Relaxed structures: In0.4375Ga0.5625As/AlAs0.625Sb0.375 on In0.5Al0.5As(001)

Each layer is strained to the substrate's lattice, and an alloy is one quasirandom cell.

A superlattice of the two layers (Al24As41Ga14In10Sb7), relaxed in r2SCAN:
96
Lattice="8.3099 0 0 0 8.3099 0 0 0 34.8803" pbc="T T T"
Ga 4.169 4.093 0.728
In 8.286 4.162 0.688
In 8.287 8.3 0.677
Ga 4.169 0.059 0.754
As 2.168 4.219 2.141
As 6.152 0.021 2.24
As 6.131 4.133 2.214
As 2.15 8.242 2.168
Ga 6.188 2.094 3.638
Ga 2.131 6.215 3.579
Ga 6.179 6.217 3.585
In 2.101 2.091 3.668
As 8.306 6.149 4.904
As 4.158 6.232 5.035
As 8.187 2.17 5.065
As 4.262 2.074 5.165
Ga 4.183 4.192 6.467
Ga 8.262 4.208 6.451
Ga 4.193 8.27 6.476
In 8.271 8.267 6.48
As 2.08 4.162 7.781
As 2.189 0 7.875
As 6.21 4.267 7.902
As 6.119 8.205 7.995
In 2.148 2.106 9.426
In 6.175 2.103 9.434
In 2.138 6.209 9.425
Ga 6.173 6.214 9.428
As 8.204 6.23 10.793
As 0.009 2.078 10.913
As 4.264 6.21 11.008
As 4.162 2.093 11.132
In 8.272 4.195 12.428
Ga 4.198 8.266 12.447
In 8.274 8.268 12.427
Ga 4.198 4.193 12.472
As 2.168 4.275 13.859
As 2.174 8.187 13.855
As 6.146 4.159 13.985
As 6.141 8.302 13.98
In 2.124 2.078 15.295
Ga 2.119 6.228 15.349
Ga 6.182 2.078 15.355
Ga 6.199 6.228 15.371
As 8.227 2.082 16.741
As 0.007 6.225 16.717
As 4.155 6.224 16.798
As 4.235 2.084 16.863
Al 8.296 0.009 18.085
Al 8.295 4.145 18.115
Al 4.171 4.169 18.199
Al 4.17 8.295 18.166
As 2.051 0.015 19.473
As 2.05 4.138 19.525
As 6.262 8.306 19.506
As 6.262 4.155 19.558
Al 2.064 2.049 20.913
Al 6.248 2.049 20.921
Al 1.984 6.256 20.852
Al 6.329 6.255 20.889
As 0.004 2.037 22.311
As 4.154 2.018 22.299
As 0.011 6.281 22.332
Sb 4.147 6.266 22.373
Al 0.005 4.152 23.614
Al 4.153 4.009 23.735
Al 0.004 0.017 23.792
Al 4.154 0.122 23.907
As 2.038 0.053 25.255
As 6.275 0.052 25.251
Sb 2.036 4.119 25.273
Sb 6.277 4.12 25.267
Al 2.069 6.353 26.693
Al 6.243 6.352 26.692
Al 1.951 1.973 26.817
Al 6.361 1.973 26.816
As 0.003 2.029 28.33
Sb 4.155 2.038 28.283
Sb 0.001 6.262 28.324
Sb 4.156 6.272 28.296
Al 0.003 4.033 29.793
Al 4.154 0.011 29.938
Al 0.003 0.105 29.865
Al 4.154 4.142 29.859
As 2.066 4.11 31.226
As 6.247 4.104 31.214
As 2.062 0.037 31.278
As 6.25 0.044 31.265
Al 6.321 6.221 32.535
Al 1.994 6.22 32.568
Al 2.107 2.083 32.7
Al 6.202 2.083 32.697
As 8.308 2.083 33.986
As 8.296 6.223 33.954
Sb 4.176 6.232 34.082
As 4.155 2.075 34.157
